Relaxed structures from a DFT study of Ti(CH3CH(CH3)O)4 adsorbed on Si-terminated C54-TiSi2(111)

They can include metastable forms and reference structures, such as a clean host or a free molecule. Learned potentials proposed many of the starting structures, and made any amorphous part.

A slab (C12H28O4Si64Ti33), relaxed in rev-vdW-DF2 with the first 40 atoms held:
141
Lattice="13.9682 0 0 -5.9337 13.0041 0 0 0 27.5" pbc="T T F"
Si 10.981 0.555 6
Si 1.509 2.181 6
Si 6.006 3.806 6
Si 10.502 5.432 6
Si 1.03 7.057 6
Si 5.526 8.683 6
Si -3.946 10.308 6
Si 0.551 11.934 6
Si 8.08 1.548 6.934
Si -1.392 3.174 6.934
Si 3.104 4.799 6.934
Si 7.601 6.425 6.934
Si -1.871 8.05 6.934
Si 2.625 9.676 6.934
Si 7.122 11.301 6.934
Si -2.35 12.927 6.934
Ti 13.449 0.798 7.256
Ti 3.977 2.423 7.256
Ti 8.473 4.049 7.256
Ti -0.999 5.674 7.256
Ti 3.498 7.3 7.256
Ti 7.994 8.925 7.256
Ti -1.478 10.551 7.256
Ti 3.019 12.176 7.256
Ti 6.051 0.165 8.19
Ti 10.548 1.791 8.19
Ti 1.076 3.416 8.19
Ti 5.572 5.042 8.19
Ti 10.068 6.667 8.19
Ti 0.597 8.293 8.19
Ti 5.093 9.918 8.19
Ti -4.379 11.544 8.19
Si 1.948 1.04 8.512
Si 6.445 2.666 8.512
Si 10.941 4.291 8.512
Si 1.469 5.917 8.512
Si 5.965 7.542 8.512
Si -3.506 9.168 8.512
Si 0.99 10.793 8.512
Si 5.486 12.419 8.512
Si 8.503 0.446 9.45
Si 12.994 2.077 9.439
Si 3.523 3.705 9.454
Si 8.027 5.323 9.463
Si -1.446 6.955 9.459
Si 3.053 8.582 9.457
Si 7.55 10.203 9.463
Si -1.919 11.829 9.457
Si 4.327 1.298 9.733
Si 8.84 2.911 9.734
Si -0.635 4.545 9.718
Si 3.86 6.172 9.733
Si 8.355 7.791 9.743
Si -1.112 9.416 9.739
Si 3.379 11.049 9.729
Si 7.87 12.671 9.74
Si 5.932 3.906 10.545
Si 10.43 5.544 10.531
Si 0.968 7.167 10.548
Si 5.469 8.786 10.547
Si -4.012 10.408 10.524
Si 10.915 0.688 10.586
Si 1.431 2.297 10.586
Si 0.492 12.044 10.552
Ti 6.835 1.527 11.139
Ti 11.32 3.172 11.105
Ti 1.84 4.785 11.102
Ti 6.332 6.391 11.137
Ti 1.363 9.652 11.135
Ti 5.851 11.277 11.123
Ti -3.613 12.894 11.133
Ti -3.133 8.026 11.152
Ti 13.331 0.906 11.907
Ti 3.81 2.524 11.927
Ti 8.4 4.147 11.907
Ti -1.058 5.774 11.899
Ti 3.424 7.421 11.904
Ti 7.917 9.062 11.904
Ti -1.537 10.674 11.897
Ti 2.968 12.305 11.897
Si 4.725 0.2 12.21
Si -0.154 3.396 12.221
Si 3.749 9.954 12.238
Si 9.325 1.788 12.272
Si 4.211 5.065 12.267
Si 8.696 6.706 12.274
Si -0.749 8.323 12.271
Si 8.179 11.617 12.366
Si 6.076 3.654 12.899
Si 10.592 5.34 12.88
Si 1.135 6.929 12.911
Si 5.627 8.547 12.906
Si -3.857 10.269 12.872
Si 0.677 11.822 12.918
Si 11.14 0.3 13.089
Si 1.549 1.757 13.114
H -1.546 3.908 14.555
H 4.159 1.327 14.726
O 11.316 0.009 14.785
O 1.429 1.294 14.814
Ti 13.352 0.687 14.856
H 4.775 10.438 14.98
H 3.413 12.537 15.124
H 8.879 9.77 15.361
O 12.874 2.233 15.639
H 2.458 2.929 15.558
C -1.459 3.612 15.62
C 3.697 1.166 15.711
H 10.378 3.235 15.746
H 0.593 4.317 15.747
C 4.367 12.446 15.679
C 2.351 1.86 15.82
O 7.852 12.194 15.778
H 3.583 0.081 15.865
C 4.664 10.981 15.929
H -0.638 5.529 16.162
C 11.153 3.8 16.283
C -0.371 4.466 16.257
H 10.872 4.865 16.26
H 7.424 9.584 16.367
C 8.465 9.938 16.365
H 4.383 1.564 16.475
H 3.833 10.525 16.489
H 5.589 10.865 16.507
H 9.946 1.302 16.737
C 8.54 11.415 16.741
H -4.364 11.726 16.716
C 10.235 0.266 16.95
H 9.043 9.337 17.083
C 1.769 1.732 17.215
H 0.728 2.072 17.255
H 11.182 3.467 17.332
H -0.254 4.23 17.326
H 11.209 0.273 17.46
H 1.825 0.694 17.566
H 3.555 12.834 17.631
H 2.363 2.352 17.903
C 7.976 11.674 18.137
H 6.948 11.29 18.215
H 7.961 12.748 18.367
H 8.589 11.163 18.895

A slab (C12H28O4Si64Ti33), relaxed in rev-vdW-DF2 with the first 40 atoms held:
141
Lattice="13.9682 0 0 -5.9337 13.0041 0 0 0 27.5" pbc="T T F"
Si 10.981 0.555 6
Si 1.509 2.181 6
Si 6.006 3.806 6
Si 10.502 5.432 6
Si 1.03 7.057 6
Si 5.526 8.683 6
Si -3.946 10.308 6
Si 0.551 11.934 6
Si 8.08 1.548 6.934
Si -1.392 3.174 6.934
Si 3.104 4.799 6.934
Si 7.601 6.425 6.934
Si -1.871 8.05 6.934
Si 2.625 9.676 6.934
Si 7.122 11.301 6.934
Si -2.35 12.927 6.934
Ti 13.449 0.798 7.256
Ti 3.977 2.423 7.256
Ti 8.473 4.049 7.256
Ti -0.999 5.674 7.256
Ti 3.498 7.3 7.256
Ti 7.994 8.925 7.256
Ti -1.478 10.551 7.256
Ti 3.019 12.176 7.256
Ti 6.051 0.165 8.19
Ti 10.548 1.791 8.19
Ti 1.076 3.416 8.19
Ti 5.572 5.042 8.19
Ti 10.068 6.667 8.19
Ti 0.597 8.293 8.19
Ti 5.093 9.918 8.19
Ti -4.379 11.544 8.19
Si 1.948 1.04 8.512
Si 6.445 2.666 8.512
Si 10.941 4.291 8.512
Si 1.469 5.917 8.512
Si 5.965 7.542 8.512
Si -3.506 9.168 8.512
Si 0.99 10.793 8.512
Si 5.486 12.419 8.512
Si 8.5 0.448 9.449
Si 12.993 2.077 9.44
Si 3.524 3.701 9.455
Si 8.026 5.326 9.463
Si -1.445 6.951 9.461
Si 3.055 8.582 9.46
Si 7.548 10.204 9.463
Si -1.913 11.826 9.454
Si 4.329 1.294 9.74
Si 8.838 2.914 9.73
Si -0.631 4.541 9.726
Si 3.858 6.17 9.733
Si 8.356 7.792 9.742
Si -1.112 9.412 9.737
Si 3.382 11.05 9.737
Si 7.867 12.672 9.732
Si 5.931 3.909 10.549
Si 10.43 5.54 10.537
Si 0.969 7.169 10.548
Si 5.466 8.79 10.543
Si -4.005 10.408 10.519
Si 0.486 12.045 10.546
Si 10.913 0.68 10.586
Si 1.427 2.301 10.585
Ti 6.827 1.526 11.136
Ti 11.326 3.166 11.117
Ti 1.837 4.785 11.098
Ti 6.332 6.394 11.139
Ti -3.131 8.025 11.149
Ti 1.364 9.654 11.138
Ti 5.851 11.278 11.141
Ti -3.607 12.893 11.112
Ti 13.312 0.906 11.903
Ti 3.807 2.525 11.926
Ti 8.387 4.155 11.905
Ti -1.057 5.769 11.905
Ti 3.424 7.426 11.904
Ti 7.923 9.062 11.905
Ti -1.533 10.677 11.892
Ti 2.972 12.311 11.896
Si 9.312 1.804 12.229
Si -0.143 3.387 12.25
Si 4.706 0.211 12.265
Si 4.21 5.066 12.261
Si 8.704 6.708 12.279
Si -0.749 8.321 12.268
Si 3.738 9.966 12.279
Si 8.208 11.623 12.312
Si 6.068 3.645 12.906
Si 10.592 5.317 12.889
Si 1.136 6.926 12.91
Si 5.621 8.565 12.897
Si -3.845 10.258 12.866
Si 0.673 11.832 12.905
Si 11.115 0.389 13.126
Si 1.551 1.704 13.077
O 1.489 1.045 14.703
H 7.788 9.973 14.663
Ti 13.415 0.492 14.842
H 8.498 0.552 14.783
O 11.264 0.258 14.858
H -1.483 4.315 14.978
H 3.493 1.112 15.146
H 2.603 3.453 15.169
H 4.092 11.754 15.533
O 7.711 11.831 15.503
C 2.55 1.34 15.68
C 7.755 10.418 15.681
C 9.007 0.643 15.752
H 5.599 10.196 15.82
C 4.329 12.793 15.829
H 9.253 1.703 15.922
O -0.794 1.936 15.898
H -4.05 10.345 15.864
C -1.208 4.298 16.042
C 2.525 2.811 16.06
H -0.141 4.557 16.124
H 6.535 8.792 16.373
C 6.503 9.892 16.367
C 9.025 10.02 16.418
H 8.303 0.317 16.533
H 11.4 2.712 16.546
H 9.068 8.924 16.513
C 12.485 2.923 16.641
H 1.596 3.055 16.59
H -1.797 5.069 16.564
H -3.487 12.368 16.554
H 3.38 3.036 16.716
C 2.398 0.413 16.867
H 5.937 12.415 17.249
C 4.921 12.822 17.228
H 1.439 0.586 17.38
H 6.434 10.241 17.408
H 9.048 10.464 17.425
H 3.212 0.601 17.582
H 10.874 0.845 17.617
H 4.291 12.218 17.898
C -1.08 2.842 18.111
H -0.019 3.106 18.232
H 12.737 1.829 18.508
H 12.289 3.545 18.71

A slab (C12H28O4Si64Ti33), relaxed in rev-vdW-DF2 with the first 40 atoms held:
141
Lattice="13.9682 0 0 -5.9337 13.0041 0 0 0 27.5" pbc="T T F"
Si 10.981 0.555 6
Si 1.509 2.181 6
Si 6.006 3.806 6
Si 10.502 5.432 6
Si 1.03 7.057 6
Si 5.526 8.683 6
Si -3.946 10.308 6
Si 0.551 11.934 6
Si 8.08 1.548 6.934
Si -1.392 3.174 6.934
Si 3.104 4.799 6.934
Si 7.601 6.425 6.934
Si -1.871 8.05 6.934
Si 2.625 9.676 6.934
Si 7.122 11.301 6.934
Si -2.35 12.927 6.934
Ti 13.449 0.798 7.256
Ti 3.977 2.423 7.256
Ti 8.473 4.049 7.256
Ti -0.999 5.674 7.256
Ti 3.498 7.3 7.256
Ti 7.994 8.925 7.256
Ti -1.478 10.551 7.256
Ti 3.019 12.176 7.256
Ti 6.051 0.165 8.19
Ti 10.548 1.791 8.19
Ti 1.076 3.416 8.19
Ti 5.572 5.042 8.19
Ti 10.068 6.667 8.19
Ti 0.597 8.293 8.19
Ti 5.093 9.918 8.19
Ti -4.379 11.544 8.19
Si 1.948 1.04 8.512
Si 6.445 2.666 8.512
Si 10.941 4.291 8.512
Si 1.469 5.917 8.512
Si 5.965 7.542 8.512
Si -3.506 9.168 8.512
Si 0.99 10.793 8.512
Si 5.486 12.419 8.512
Si 13 2.075 9.446
Si 8.502 0.448 9.458
Si 3.523 3.707 9.452
Si 8.025 5.328 9.46
Si -1.446 6.958 9.457
Si 3.048 8.585 9.454
Si 7.546 10.206 9.468
Si -1.93 11.831 9.465
Si 4.323 1.298 9.739
Si 8.832 2.913 9.738
Si -0.638 4.545 9.72
Si 3.855 6.173 9.727
Si 8.357 7.795 9.746
Si -1.114 9.42 9.737
Si 3.38 11.05 9.742
Si 7.886 12.662 9.761
Si 5.93 3.909 10.543
Si 10.429 5.541 10.522
Si 0.964 7.172 10.547
Si 5.457 8.791 10.533
Si -4.03 10.399 10.484
Si 0.487 12.044 10.549
Si 10.927 0.67 10.582
Si 1.43 2.312 10.576
Ti 6.82 1.529 11.144
Ti 11.328 3.169 11.132
Ti 1.841 4.791 11.098
Ti 6.324 6.395 11.13
Ti 1.361 9.659 11.132
Ti 5.864 11.273 11.132
Ti -3.134 8.027 11.151
Ti -3.643 12.893 11.162
Ti 13.374 0.948 11.868
Ti 3.816 2.533 11.922
Ti 8.389 4.179 11.902
Ti -1.064 5.787 11.895
Ti 3.411 7.427 11.896
Ti 7.905 9.094 11.895
Ti -1.54 10.678 11.898
Ti 2.968 12.309 11.918
Si 4.7 0.206 12.228
Si 9.251 1.834 12.238
Si -0.167 3.429 12.249
Si 4.206 5.075 12.258
Si 8.669 6.741 12.269
Si -0.749 8.333 12.267
Si 3.737 9.959 12.265
Si -3.907 10.352 12.791
Si 7.98 11.65 12.768
Si 6.074 3.676 12.898
Si 10.577 5.413 12.867
Si 1.127 6.932 12.911
Si 5.607 8.533 12.874
Si 0.662 11.836 12.912
Si 11.144 0.376 12.955
Si 1.558 1.838 13.097
H 11.171 3.239 14.358
H 7.622 9.67 14.582
O 7.738 11.719 14.553
O 1.402 1.428 14.872
H 4.185 1.633 14.881
Ti 13.533 0.717 15.073
H 2.775 3.801 15.108
H 5.431 10.56 15.195
C 7.585 10.481 15.338
O 12.517 2.135 15.398
C 11.446 3.068 15.419
H -1.156 4.752 15.481
H 3.589 0.137 15.652
H 9.956 1.516 15.708
H -4.265 10.297 15.724
C 3.674 1.228 15.769
C 2.311 1.861 15.963
H 9.381 3.168 16.032
C 2.33 3.377 16.022
C 11.935 4.375 16.028
H 11.144 5.137 15.966
C 6.207 10.457 15.97
C 10.238 2.487 16.142
H 1.312 3.781 16.133
C 8.755 10.298 16.286
H 6.05 9.496 16.483
H 4.301 1.439 16.649
H 6.088 11.269 16.699
O 13.662 0.179 16.831
H 8.662 9.325 16.792
H 1.84 1.446 16.864
H 2.931 3.706 16.883
H 8.79 11.096 17.037
H -1.768 4.236 17.088
H 10.446 2.356 17.215
H -0.241 2.666 17.79
H 12.017 0.809 17.89
C 13.09 0.605 18.069
C -0.215 1.888 18.564
H 0.832 1.697 18.845
H 6.787 11.573 18.765
C 7.286 12.491 19.1
H 8.348 12.264 19.28
H -0.741 2.265 19.453
H 6.833 12.802 20.053

A slab (C12H28O4Si64Ti33), relaxed in rev-vdW-DF2 with the first 40 atoms held:
141
Lattice="13.9682 0 0 -5.9337 13.0041 0 0 0 27.5" pbc="T T F"
Si 10.981 0.555 6
Si 1.509 2.181 6
Si 6.006 3.806 6
Si 10.502 5.432 6
Si 1.03 7.057 6
Si 5.526 8.683 6
Si -3.946 10.308 6
Si 0.551 11.934 6
Si 8.08 1.548 6.934
Si -1.392 3.174 6.934
Si 3.104 4.799 6.934
Si 7.601 6.425 6.934
Si -1.871 8.05 6.934
Si 2.625 9.676 6.934
Si 7.122 11.301 6.934
Si -2.35 12.927 6.934
Ti 13.449 0.798 7.256
Ti 3.977 2.423 7.256
Ti 8.473 4.049 7.256
Ti -0.999 5.674 7.256
Ti 3.498 7.3 7.256
Ti 7.994 8.925 7.256
Ti -1.478 10.551 7.256
Ti 3.019 12.176 7.256
Ti 6.051 0.165 8.19
Ti 10.548 1.791 8.19
Ti 1.076 3.416 8.19
Ti 5.572 5.042 8.19
Ti 10.068 6.667 8.19
Ti 0.597 8.293 8.19
Ti 5.093 9.918 8.19
Ti -4.379 11.544 8.19
Si 1.948 1.04 8.512
Si 6.445 2.666 8.512
Si 10.941 4.291 8.512
Si 1.469 5.917 8.512
Si 5.965 7.542 8.512
Si -3.506 9.168 8.512
Si 0.99 10.793 8.512
Si 5.486 12.419 8.512
Si 8.508 0.453 9.453
Si 12.994 2.079 9.453
Si 3.531 3.707 9.456
Si 8.027 5.33 9.457
Si -1.444 6.949 9.452
Si 3.045 8.58 9.451
Si 7.556 10.202 9.462
Si -1.922 11.825 9.472
Si 4.336 1.283 9.727
Si 8.831 2.918 9.738
Si -0.634 4.553 9.725
Si 3.849 6.171 9.741
Si 8.359 7.795 9.745
Si -1.114 9.414 9.734
Si 3.378 11.05 9.73
Si 7.872 12.669 9.733
Si 10.912 0.667 10.542
Si 1.418 2.294 10.525
Si 5.945 3.919 10.545
Si 10.433 5.543 10.533
Si 5.454 8.792 10.54
Si 0.959 7.179 10.586
Si -4.004 10.426 10.556
Si 0.492 12.048 10.55
Ti 6.823 1.528 11.126
Ti 11.315 3.156 11.134
Ti 1.845 4.758 11.149
Ti 6.335 6.404 11.141
Ti -3.113 8.027 11.148
Ti 1.361 9.666 11.089
Ti 5.859 11.276 11.139
Ti -3.612 12.93 11.186
Ti 13.384 0.929 11.887
Ti 3.899 2.538 11.873
Ti 8.394 4.186 11.899
Ti -1.077 5.785 11.892
Ti 3.35 7.418 11.921
Ti 7.909 9.064 11.906
Ti -1.526 10.633 11.918
Ti 2.942 12.317 11.898
Si 4.217 5.079 12.247
Si 4.72 0.194 12.259
Si 9.202 1.845 12.273
Si -0.262 3.45 12.295
Si 8.705 6.729 12.27
Si -0.607 8.26 12.286
Si 3.722 9.961 12.257
Si 8.244 11.595 12.279
Si 11.091 0.436 12.891
Si 6.099 3.691 12.904
Si 10.595 5.38 12.886
Si 5.598 8.573 12.892
Si -3.843 10.186 12.916
Si 0.664 11.789 12.915
Si 1.609 2.165 12.986
Si 1.125 6.638 13.089
H 11.15 3.027 14.519
O 1.617 2.453 14.81
O 1.156 6.008 14.848
H 3.713 7.078 14.83
H 2.869 0.827 14.882
H 1.713 8.778 14.896
Ti 0.533 4.106 15.162
H 4.212 2.809 15.424
O -1.173 3.788 15.431
C 2.468 1.55 15.618
C 11.516 3.166 15.557
H 12.388 1.183 15.665
H 10.551 5.089 15.849
H 3.622 5.615 15.849
C 3.332 6.674 15.782
H 0.257 8.336 15.832
C 1.355 8.278 15.809
C 1.829 6.838 15.892
H 0.802 0.254 16.079
H 10.701 1.284 16.224
C 11.671 1.805 16.219
C 3.625 2.323 16.22
H 9.549 3.679 16.269
C 10.569 4.09 16.309
C 1.592 0.808 16.607
H 3.824 7.223 16.601
H 1.751 8.83 16.675
H 4.291 1.628 16.753
H 1.487 6.393 16.832
H 3.27 3.088 16.923
O 1.063 4.19 16.913
H 2.201 0.084 17.169
H 1.125 1.499 17.323
H 12.013 1.914 17.261
H 10.869 4.186 17.363
H -1.065 5.591 17.639
H -0.283 3.237 18.139
C 0.417 4.095 18.183
C -0.388 5.36 18.473
H 0.278 6.22 18.639
H 2.018 2.903 19.057
C 1.469 3.833 19.256
H 2.191 4.663 19.286
H -0.994 5.22 19.381
H 0.993 3.75 20.244

A slab (C12H28O4Si64Ti33), relaxed in rev-vdW-DF2 with the first 40 atoms held:
141
Lattice="13.9682 0 0 -5.9337 13.0041 0 0 0 27.5" pbc="T T F"
Si 10.981 0.555 6
Si 1.509 2.181 6
Si 6.006 3.806 6
Si 10.502 5.432 6
Si 1.03 7.057 6
Si 5.526 8.683 6
Si -3.946 10.308 6
Si 0.551 11.934 6
Si 8.08 1.548 6.934
Si -1.392 3.174 6.934
Si 3.104 4.799 6.934
Si 7.601 6.425 6.934
Si -1.871 8.05 6.934
Si 2.625 9.676 6.934
Si 7.122 11.301 6.934
Si -2.35 12.927 6.934
Ti 13.449 0.798 7.256
Ti 3.977 2.423 7.256
Ti 8.473 4.049 7.256
Ti -0.999 5.674 7.256
Ti 3.498 7.3 7.256
Ti 7.994 8.925 7.256
Ti -1.478 10.551 7.256
Ti 3.019 12.176 7.256
Ti 6.051 0.165 8.19
Ti 10.548 1.791 8.19
Ti 1.076 3.416 8.19
Ti 5.572 5.042 8.19
Ti 10.068 6.667 8.19
Ti 0.597 8.293 8.19
Ti 5.093 9.918 8.19
Ti -4.379 11.544 8.19
Si 1.948 1.04 8.512
Si 6.445 2.666 8.512
Si 10.941 4.291 8.512
Si 1.469 5.917 8.512
Si 5.965 7.542 8.512
Si -3.506 9.168 8.512
Si 0.99 10.793 8.512
Si 5.486 12.419 8.512
Si 3.52 3.702 9.438
Si 8.511 0.453 9.458
Si 13 2.073 9.45
Si 8.021 5.33 9.455
Si -1.444 6.947 9.463
Si 3.051 8.581 9.458
Si 7.548 10.208 9.457
Si -1.918 11.827 9.461
Si 4.329 1.292 9.739
Si 8.827 2.922 9.736
Si -0.63 4.535 9.738
Si 3.862 6.171 9.717
Si 8.357 7.797 9.733
Si -1.115 9.415 9.742
Si 3.383 11.041 9.739
Si 7.874 12.678 9.723
Si 10.913 0.668 10.54
Si 10.432 5.531 10.549
Si 0.959 7.17 10.533
Si 5.463 8.791 10.546
Si -3.997 10.412 10.541
Si 0.487 12.035 10.534
Si 1.444 2.313 10.599
Si 5.925 3.925 10.575
Ti 6.817 1.52 11.13
Ti 11.338 3.15 11.144
Ti 1.847 4.8 11.101
Ti 6.337 6.407 11.111
Ti -3.137 8.017 11.137
Ti 5.857 11.281 11.137
Ti -3.618 12.901 11.123
Ti 1.363 9.651 11.15
Ti 13.399 0.923 11.899
Ti 3.858 2.533 11.905
Ti 8.316 4.16 11.918
Ti -1.067 5.765 11.912
Ti 3.435 7.407 11.894
Ti 7.918 9.042 11.903
Ti -1.556 10.686 11.904
Ti 2.951 12.305 11.894
Si 9.207 1.844 12.241
Si 4.32 5.027 12.218
Si 8.253 11.572 12.205
Si -0.122 3.404 12.298
Si 8.715 6.692 12.267
Si -0.774 8.328 12.27
Si 3.742 9.956 12.271
Si 4.648 0.243 12.367
Si 11.091 0.458 12.897
Si 10.575 5.275 12.905
Si 1.125 6.965 12.885
Si 5.627 8.568 12.909
Si -3.854 10.166 12.896
Si 0.636 11.878 12.889
Si 1.69 1.883 13.118
Si 6.062 3.443 13.075
H 2.554 5.198 14.526
H 13.625 0.015 14.691
O 5.933 2.961 14.746
H 8.112 1.439 14.823
O 1.929 1.51 14.81
Ti 3.936 2.27 14.865
H -2.409 11.619 15.003
H 7.7 3.875 15.259
H 4.766 6.003 15.354
H 0.182 2.247 15.636
C 2.824 5.06 15.591
C 0.141 0.091 15.676
C 7.04 3.106 15.706
O 3.392 3.756 15.726
C 0.876 1.408 15.837
C 7.8 1.798 15.815
H 3.449 7.118 15.788
H -5.101 12.247 15.786
H -0.144 12.389 15.781
O 4.438 0.91 15.934
C 3.859 6.111 15.968
H 0.809 4.426 16.108
C -2.111 11.576 16.061
H 7.187 1.022 16.289
H 1.115 6.166 16.309
H -1.707 10.572 16.261
H 13.323 0.008 16.442
H 8.706 1.947 16.423
C 1.557 5.165 16.43
C -1.058 12.633 16.364
H -3.005 11.721 16.685
H 6 4.571 16.922
C 6.5 3.601 17.033
H 4.13 6.027 17.032
C 1.475 1.56 17.224
H 2.066 2.479 17.315
H 2.119 0.704 17.466
H 5.78 2.884 17.453
H 1.78 5.008 17.497
H 7.333 3.716 17.743
C -0.713 12.686 17.85
H 0.656 1.595 17.958
H 5.987 0.441 18.059
H -0.334 11.709 18.186
H -1.611 12.931 18.438
